Relaxed structures: amorphous Fe83B11Si6

A learned potential made each cell by melting and quenching, and DFT then relaxed it at 0 K.

A cell of the glass, with its volume free (B12Fe86Si6), relaxed in r2SCAN:
104
Lattice="10.5084 0 0 0 10.5084 0 0 0 10.5084" pbc="T T T"
Fe 9.941 1.29 0.025
Fe 1.073 9.685 0.534
Fe 6.931 5.433 0.559
B 9.065 5.451 0.636
Fe 8.069 7.501 0.552
Fe 6.336 3.071 0.692
Fe 1.463 2.496 0.928
Fe 0.078 7.022 0.922
Fe 9.369 9.621 1.108
Fe 3.164 0.428 1.162
Fe 5.555 0.91 1.301
Fe 3.934 3.057 1.522
Fe 2.172 4.974 1.489
Fe 2.473 7.784 1.478
Fe 4.737 8.967 1.566
Fe 7.029 9.553 1.602
Fe 8.094 1.39 1.671
B 9.877 2.545 1.721
Fe 10.387 4.469 1.927
Fe 4.175 6.153 1.945
Fe 8.106 3.766 2.173
Fe 0.434 0.822 2.289
Fe 6.373 7.17 2.363
Si 5.84 4.687 2.556
Fe 8.568 6 2.61
Fe 0.458 8.89 2.917
Fe 8.619 8.245 3.029
B 6.855 0.455 3.142
Fe 6.059 2.408 3.214
Fe 0.892 6.282 3.189
Fe 2.694 9.55 3.186
Fe 3 1.67 3.318
B 4.391 7.913 3.254
Fe 8.853 0.003 3.542
Fe 1.14 3.17 3.527
Fe 4.833 0.135 3.561
Fe 3.498 4.149 3.673
Fe 9.3 2.313 3.83
Fe 6.372 8.903 4.009
Fe 2.994 6.678 4.239
Fe 9.703 4.697 4.372
Fe 7.348 4.202 4.49
Fe 5.36 6.271 4.463
Fe 0.869 0.761 4.568
B 5.344 4.065 4.614
Fe 10.033 7.41 4.784
B 10.149 9.55 4.846
Fe 7.764 6.596 4.86
Fe 7.142 1.175 5.181
Si 1.644 4.863 5.216
Fe 4.143 8.507 5.235
Fe 1.564 8.845 5.205
Fe 3.169 0.28 5.322
Fe 4.751 2.118 5.387
Fe 8.241 9.088 5.492
B 8.552 2.802 5.685
Fe 2.473 2.623 5.873
Fe 3.928 4.797 5.998
Fe 9.423 0.783 6.081
Fe 0.085 3.05 6.105
B 4.441 6.742 6.318
Si 6.287 7.989 6.304
Fe 5.482 10.215 6.264
Fe 10.413 5.881 6.427
Si 6.417 3.368 6.49
Fe 8.365 4.645 6.648
Fe 2.342 7.016 6.737
B 2.899 9.309 6.732
Fe 10.287 8.881 6.887
Fe 1.332 0.623 6.987
Fe 6.323 5.756 7.037
Fe 8.548 7.285 7.157
Fe 1.89 4.519 7.635
Fe 7.667 10.055 7.57
Fe 3.712 0.487 7.81
Fe 6.045 1.469 7.773
Fe 8.51 2.268 7.84
Fe 4.305 3.287 7.798
Fe 4.338 8.291 7.859
B 2.468 2.302 8.031
Si 9.996 4.344 8.145
Fe 4.27 5.849 8.255
Fe 1.664 8.987 8.317
Fe 0.597 6.62 8.546
Fe 9.905 0.047 8.624
Fe 6.777 7.729 8.749
Fe 0.518 2.482 8.775
Fe 6.62 3.786 8.855
Fe 8.456 5.845 9.085
B 6.186 5.792 9.175
Fe 9.728 8.282 9.323
Fe 1.936 0.772 9.452
Fe 5.496 10.045 9.552
Fe 2.631 3.645 9.718
Fe 7.296 1.31 9.841
Fe 4.519 1.927 9.816
Fe 2.634 6.296 9.934
Si 7.846 9.558 9.851
B 1.367 7.951 10.049
Fe 3.321 9.093 9.967
Fe 0.467 4.808 10.16
Fe 8.848 3.429 10.329
Fe 4.662 4.686 10.389
Fe 5.089 7.294 10.382

A cell of the glass, with its volume free (B10Fe81Si6), relaxed in r2SCAN:
97
Lattice="10.2968 0 0 0 10.2968 0 0 0 10.2968" pbc="T T T"
Si 0.117 4.598 0.272
Fe 1.034 0.177 0.437
Fe 3.983 3.112 0.421
B 9.76 9.013 0.594
Fe 6.549 3.968 0.699
Fe 4.727 8.431 0.832
B 5.647 1.954 0.89
Fe 1.519 2.746 1.002
Fe 8.413 5.701 1.075
Fe 3.626 0.748 1.228
Fe 0.176 7.11 1.183
Fe 8.747 0.363 1.371
Fe 4.488 5.244 1.543
Fe 2.019 5.562 1.492
Fe 2.208 8.683 1.541
Fe 8.026 8.288 1.608
Fe 8.968 3.086 1.675
Fe 6.13 0.021 1.861
B 0.136 1.424 1.905
Fe 6.255 6.723 1.986
B 2.975 2.526 2.348
Fe 10.121 4.915 2.629
Fe 5.01 3.039 2.684
Fe 3.555 7.092 2.729
Fe 0.043 9.316 2.651
Fe 7.203 1.995 2.807
Fe 1.919 0.633 2.889
Fe 7.143 4.672 2.938
Fe 4.105 9.568 3.161
Fe 0.943 2.822 3.374
Fe 2.847 4.434 3.413
Fe 1.078 6.915 3.43
Fe 8.753 6.817 3.482
Fe 9.437 1.347 3.727
Fe 6.184 8.251 3.776
Fe 8.079 9.71 3.777
Fe 5.107 5.668 4.115
Fe 5.604 0.798 4.303
Fe 3.39 2.045 4.298
Fe 8.737 3.694 4.427
Fe 2.174 8.71 4.382
B 4.245 7.767 4.548
Fe 6.066 3.392 4.827
Fe 0.691 4.914 4.759
Si 10.119 8.587 4.89
Fe 0.927 0.566 5.12
B 1.898 3.255 5.129
Fe 3.005 6.238 5.131
B 4.864 9.22 5.244
Si 7.294 5.531 5.297
Fe 7.683 1.621 5.484
Fe 3.289 0.182 5.596
Fe 8.088 7.712 5.64
Fe 3.816 3.971 5.682
Si 6.834 9.66 5.802
Fe 10.272 2.622 5.981
Fe 5.66 7.318 6.137
Fe 1.048 6.88 6.228
Fe 3.394 8.23 6.549
Fe 9.138 10.219 6.478
Fe 5.043 1.961 6.693
Fe 2.354 2.118 6.766
Fe 1.689 4.519 6.828
Fe 9.506 4.985 6.782
Fe 7.385 3.629 6.949
Fe 1.246 9.178 6.94
Fe 5.466 5.022 7.023
Fe 5.021 9.756 7.353
Si 9.554 7.846 7.468
B 3.107 0.383 7.649
Fe 3.304 6.013 7.623
Fe 7.583 6.195 7.683
Fe 6.932 0.752 7.848
Fe 7.309 8.569 7.836
Fe 8.869 2.067 7.915
Fe 0.762 0.836 8.066
Si 3.711 3.57 8.071
B 2.242 7.668 8.143
Fe 0.624 3.346 8.494
Fe 4.933 7.705 8.631
Fe 0.668 6.081 8.667
B 6.619 4.757 8.834
Fe 5.858 2.885 8.911
Fe 9.051 10.031 9.096
Fe 2.598 1.745 9.294
Fe 8.51 4.163 9.263
Fe 2.989 9.465 9.298
Fe 0.794 8.485 9.364
Fe 4.727 5.291 9.488
Fe 5.003 0.604 9.559
Fe 2.343 4.597 9.627
Fe 8.85 7.49 9.661
Fe 6.693 6.601 9.924
Fe 6.792 9.314 9.994
Fe 9.907 1.988 10.097
Fe 2.836 7.025 10.067
Fe 7.437 1.607 10.217

A cell of the glass, with its volume free (B12Fe85Si6), relaxed in r2SCAN:
103
Lattice="10.4823 0 0 0 10.4823 0 0 0 10.4823" pbc="T T T"
Fe 5.035 0.427 0.085
Fe 7.111 2.069 0.084
Fe 1.755 6.89 0.155
Si 8.432 4.329 0.324
Fe 9.516 6.729 0.342
Fe 6.067 8.793 0.303
Fe 3.605 5.132 0.367
B 7.261 10.466 0.487
Fe 1.959 2.658 0.557
Fe 9.822 2.401 0.971
Fe 6.085 4.282 0.969
Fe 5.472 6.564 1.334
B 3.401 6.942 1.387
Fe 0.162 8.867 1.426
B 5.515 2.103 1.517
Fe 8.814 0.371 1.772
B 0.408 6.593 1.886
Fe 7.904 8.42 1.855
Fe 0.965 0.74 1.988
Fe 3.621 0.938 1.993
Fe 1.909 5.099 1.951
Fe 7.789 5.925 2.025
B 2.236 9.663 1.971
Fe 4.145 8.802 2.081
Fe 9.981 4.6 2.194
Fe 6.224 0.059 2.294
Fe 7.685 2.964 2.359
Fe 3.878 3.443 2.41
Fe 1.948 7.731 2.655
Fe 1.437 2.968 3.018
Fe 3.926 5.84 3.094
Fe 6.155 4.852 3.381
Fe 9.469 7.321 3.359
Fe 5.874 7.684 3.405
B 7.772 1.065 3.53
Fe 5.554 1.978 3.519
Fe 9.977 9.888 3.638
Fe 9.685 2.083 3.71
Fe 2.283 9.922 3.933
B 1.014 1.066 3.985
Fe 0.92 5.977 3.974
Fe 8.484 4.737 4.076
Fe 7.466 9.345 4.091
Fe 3.242 1.751 4.341
Fe 4.728 10.002 4.395
Fe 3.455 7.631 4.59
B 6.547 0.63 4.72
Fe 2.549 4.48 4.81
Fe 4.753 3.702 4.876
Si 10.462 4.099 4.941
Fe 7.583 6.729 4.932
Fe 0.832 8.185 4.903
Fe 7.295 2.705 5.023
Fe 5.105 6.023 5.34
Fe 8.578 0.572 5.443
B 6.755 4.744 5.408
Fe 1.314 2.375 5.522
Fe 8.973 8.703 5.803
Fe 0.533 0.091 5.908
Fe 5.789 8.224 5.896
Fe 5.139 1.424 6.065
Fe 9.797 6.306 6.158
Fe 2.768 8.96 6.344
Fe 1.971 6.548 6.433
Si 2.849 0.72 6.531
Fe 9.664 2.297 6.475
Fe 8.377 4.264 6.665
Fe 6.79 10.184 6.655
Fe 3.216 2.896 6.849
Fe 5.823 3.686 6.974
Fe 3.739 5.074 7.065
Fe 0.384 8.397 7.207
Fe 0.658 4.298 7.285
Fe 6.797 6.078 7.292
Fe 4.264 7.31 7.415
Fe 7.581 1.877 7.555
Fe 9.391 10.476 7.985
Fe 1.02 2.029 8.073
Fe 8.664 7.754 8.182
Fe 4.336 9.848 8.231
Fe 1.615 10.232 8.242
B 4.401 3.546 8.493
Si 2.393 8.112 8.549
Si 6.2 8.198 8.452
Si 5.495 1.734 8.558
Fe 0.643 6.355 8.565
Fe 8.998 5.339 8.653
B 3.049 6.173 8.885
Fe 9.298 2.763 8.995
Fe 6.928 3.95 9.011
Fe 2.472 4.15 9.014
Fe 6.972 10.405 8.975
Fe 3.119 1.44 9.094
Fe 5.128 5.508 9.096
Fe 0.335 8.617 9.554
Fe 7.204 6.531 10.024
Fe 4.168 7.672 10.02
Fe 0.255 0.561 10.143
B 8.665 0.833 10.062
Fe 0.353 4.396 10.184
Fe 8.701 9.164 10.206
Fe 4.463 2.892 10.446
Fe 2.62 9.692 10.469

A cell of the glass, with its volume free (B10Fe81Si6), relaxed in r2SCAN:
97
Lattice="10.2945 0 0 0 10.2945 0 0 0 10.2945" pbc="T T T"
Fe 3.047 9.882 0.115
Fe 1.257 1.466 0.326
Si 9.24 1.784 0.393
Fe 6.785 2.156 0.351
Fe 10.19 9.69 0.42
Fe 2.24 3.577 0.617
Fe 10.046 4.24 0.645
Fe 7.735 4.729 0.621
Fe 9.786 6.938 0.897
Fe 3.798 7.361 0.867
Fe 6.011 8.734 0.854
Si 5.738 5.951 0.979
B 8.295 8.667 1.05
Fe 1.642 8.09 1.332
Si 5.205 0.765 1.44
Fe 4.966 3.469 1.371
B 1.639 10.167 1.683
Fe 7.832 0.385 1.887
Fe 1.61 5.555 1.926
Fe 7.663 6.771 2.027
Fe 2.967 1.583 2.186
Fe 3.731 9.409 2.41
Fe 8.544 2.833 2.505
Fe 3.969 5.38 2.461
Fe 0.094 1.04 2.603
Fe 0.735 3.292 2.6
B 2.748 3.675 2.651
Fe 9.821 9.058 2.783
Fe 9.264 5.179 2.936
Fe 6.413 4.752 3.024
Fe 5.381 7.464 2.979
Fe 6.209 2.18 3.14
Fe 7.502 8.669 3.252
Fe 2.934 7.319 3.432
Fe 0.691 7.111 3.525
B 8.965 7.123 3.621
Fe 5.763 10.06 3.596
Fe 1.858 9.913 3.759
Fe 4.306 3.444 3.925
Fe 8.142 0.69 4.307
Fe 1.885 2.132 4.317
B 9.818 2.123 4.346
Si 4.037 1.071 4.417
Fe 2.218 4.871 4.398
Fe 7.945 3.502 4.679
Fe 10.287 4.019 4.807
Fe 7.434 6.204 4.777
Fe 4.636 6.251 4.886
Fe 3.85 8.872 5.013
Fe 9.043 8.498 5.12
Fe 10.009 6.215 5.408
Fe 6.381 8.311 5.432
Fe 0.074 0.394 5.496
Fe 6.207 1.926 5.524
Fe 5.743 4.432 5.644
Fe 1.142 8.568 5.559
Fe 2.541 6.693 5.989
Fe 3.424 3.276 6.139
Fe 2.513 0.456 6.16
Fe 8.906 2.106 6.438
Fe 5.347 10.238 6.378
Fe 0.981 2.597 6.519
B 6.079 6.44 6.525
Fe 7.97 9.973 6.707
B 2.592 8.535 6.928
Si 7.149 3.425 7.034
Fe 9.207 4.607 6.982
Fe 8.187 7.26 7.047
B 9.856 9.138 6.986
Fe 1.391 4.956 7.122
Fe 4.57 7.772 7.097
Fe 4.19 5.316 7.385
Fe 0.541 7.204 7.532
Si 4.409 1.744 7.664
Fe 6.899 1.332 7.949
Fe 3.689 9.78 8.032
Fe 7.043 5.435 8.08
Fe 6.463 8.764 8.232
Fe 9.729 0.826 8.322
Fe 1.192 9.435 8.263
Fe 2.031 1.335 8.377
Fe 2.833 3.565 8.479
Fe 0.365 3.271 8.813
Fe 2.769 7.495 8.859
Fe 9.19 8.485 8.889
Fe 8.289 3.224 9.023
Fe 5.567 3.577 8.959
Fe 9.396 5.766 9.036
Fe 5.323 6.705 9.105
Fe 5.416 0.301 9.425
B 4.549 8.588 9.457
B 0.759 7.814 9.648
Fe 1.437 5.688 9.7
Fe 7.84 10.213 9.779
Fe 7.529 7.167 9.921
Fe 3.886 1.996 10.057
Fe 3.826 5.117 10.07
